Relaxed structures from a DFT study of these cases:
- a 2-atom Au cluster on α-cristobalite SiO2(101) with 4.9 F per nm²
- a single Au adatom on α-cristobalite SiO2(101) with 4.9 F per nm²
- a 3-atom Au cluster on α-cristobalite SiO2(101) with 4.9 F per nm²
- a 4-atom Au cluster on α-cristobalite SiO2(101) with 4.9 F per nm²
- a 5-atom Au cluster on α-cristobalite SiO2(101) with 4.9 F per nm²
- a 6-atom Au cluster on α-cristobalite SiO2(101) with 4.9 F per nm²

They can include metastable forms and reference structures, such as a clean host or a free molecule. Learned potentials proposed many of the starting structures, and made any amorphous part.

A slab (Au6F8H8O56Si32), relaxed in rev-vdW-DF2 with the first 40 atoms held:
110
Lattice="12.8567 0 0 -2.0524 12.6918 0 0 0 26.7" pbc="T T F"
H 7.08 2.814 2
H 3.353 5.987 2
H -0.375 9.16 2
H 8.755 12.333 2
H 1.73 0.184 2.474
H 10.859 3.357 2.474
H 7.132 6.53 2.474
H 3.405 9.703 2.474
O 5.86 1.102 3.332
O 2.133 4.275 3.332
O 11.262 7.448 3.332
O 7.535 10.621 3.332
Si 6.589 2.542 3.355
Si 2.862 5.715 3.355
Si -0.866 8.888 3.355
Si 8.264 12.061 3.355
Si 2.254 0.294 3.843
O 9.267 0.518 3.774
Si 11.383 3.467 3.843
O 5.539 3.691 3.774
Si 7.656 6.64 3.843
O 1.812 6.864 3.774
Si 3.929 9.813 3.843
O 10.941 10.037 3.774
O 0 2.816 3.898
O 9.129 5.989 3.898
O 5.402 9.162 3.898
O 1.675 12.335 3.898
Si 5.232 0.017 4.345
O 2.383 1.84 4.29
Si 1.505 3.19 4.345
O 11.512 5.013 4.29
Si 10.634 6.363 4.345
O 7.785 8.186 4.29
Si 6.907 9.536 4.345
O 4.058 11.359 4.29
O 7.806 2.578 4.414
O 4.078 5.75 4.414
O 0.351 8.923 4.414
O 9.48 12.096 4.414
Si 9.105 1.716 4.863
O 10.416 2.674 4.892
Si 5.377 4.887 4.863
O 6.688 5.847 4.892
Si 1.652 8.061 4.872
O 2.962 9.021 4.891
Si 10.779 11.234 4.864
O -0.767 12.193 4.892
O 5.264 0.664 5.842
O 1.552 3.814 5.845
O 10.654 6.997 5.847
O 6.933 10.175 5.845
O 5.155 4.275 6.35
O 8.889 1.114 6.355
O 1.457 7.475 6.374
O 10.554 10.634 6.356
Si 4.665 0.372 7.322
O 0.182 2.123 7.33
Si 0.95 3.558 7.329
O 9.321 5.281 7.331
Si 10.077 6.722 7.339
O 5.606 8.444 7.308
Si 6.347 9.891 7.331
O 1.872 11.615 7.267
O 3.606 1.533 7.734
O -0.093 4.75 7.673
O 9.021 7.891 7.743
O 5.284 11.05 7.737
Si 9.492 1.271 7.86
O 7.234 3.74 7.933
Si 5.764 4.427 7.852
Si 2.04 7.632 7.894
O -0.226 10.106 7.934
Si -1.692 10.797 7.857
O 10.959 0.58 7.951
O 3.513 6.954 8.003
O 9.665 2.832 8.279
Si 8.743 4.16 8.348
O 5.941 5.99 8.256
O 2.199 9.198 8.305
Si 1.286 10.532 8.327
O -1.516 12.36 8.265
O 5.856 0.405 8.429
Si 12.473 0.998 8.35
O 2.14 3.593 8.434
O 11.274 6.768 8.432
Si 5.046 7.334 8.352
O 7.543 9.943 8.429
Si 3.451 2.726 8.832
Si -0.267 5.899 8.813
Si 8.86 9.089 8.827
Si 5.126 12.25 8.822
O 8.482 0.513 8.875
O 4.764 3.671 8.877
O 1.032 6.857 8.896
O 10.162 10.046 8.886
F 12.525 1.569 9.827
F 8.778 4.742 9.823
F 5.193 7.92 9.818
F 1.331 11.22 9.757
F -0.491 5.178 10.2
F 3.249 2.113 10.274
F 8.649 8.488 10.28
F 4.933 11.644 10.275
Au 11.19 8.284 11.998
Au 0.846 9.001 12.016
Au 3.407 9.529 11.974
Au 2.757 7.122 12.752
Au 0.047 6.522 12.918
Au 1.898 4.772 13.513
